Crystal record: Lu2PbF2 (R-3m)

This crystal was modelled from Lu2PbCl2 (R-3m; itself a constructed crystal) by replacing Cl by F.

Method
The geometry is from r2SCAN+D3(BJ) (500 eV cutoff) under symmetry constraints. Values from rVV10 follow a separate relaxation.

Computing times, on virtual CPUs of a shared Intel Xeon server
Method | k-points | One run
r2SCAN+D3(BJ) | 10×10×10 | 92 s on 1 CPU
rVV10 | 10×10×10 | 69 s on 1 CPU
r2SCAN+rVV10 | 10×10×10 | 71 s on 1 CPU
HISS | 6×6×6 | 68 s on 2 CPUs
HSE06+D3(BJ) | 8×8×8 | 74 s on 6 CPUs
One run is the wall time to compute the 5-atom cell from scratch, at fixed geometry with those k-points, plus any analysis of its bands, orbitals and charges, which differs between methods.

The cell's proportions changed by 23% as it relaxed. The density of states is a broadened average over interpolated bands, and can be 20% or more from the value at the Fermi level itself.

Structure
{"space_group": "R-3m (No. 166, hexagonal axes)", "abc_angstrom": [3.468, 3.468, 28.099], "angles": [90, 90, 120], "sites": [["F", "6c", 0, 0, 0.205], ["Lu", "6c", 0, 0, 0.419], ["Pb", "3a", 0, 0, 0]]}

Stability
At 0 K, r2SCAN+D3(BJ) finds no imaginary vibration at the zone centre, though rVV10 finds almost no stiffness against one strain.

Properties
Property | Method and value
Formation energy (eV/atom) | r2SCAN+D3(BJ) gives −2.105, rVV10 gives −1.964
Volume per atom (Å³) | r2SCAN+D3(BJ) gives 19.52, rVV10 gives 20.43
Density of states at E_F (states/eV per atom) | r2SCAN+D3(BJ) gives 0.42, rVV10 gives 0.49
Highest phonon at Γ (cm⁻¹) | r2SCAN+D3(BJ) gives 334, rVV10 gives 311

It has no band gap in r2SCAN+D3(BJ), and the states at the Fermi level are mainly Lu d. It has none in HSE06+D3(BJ) either.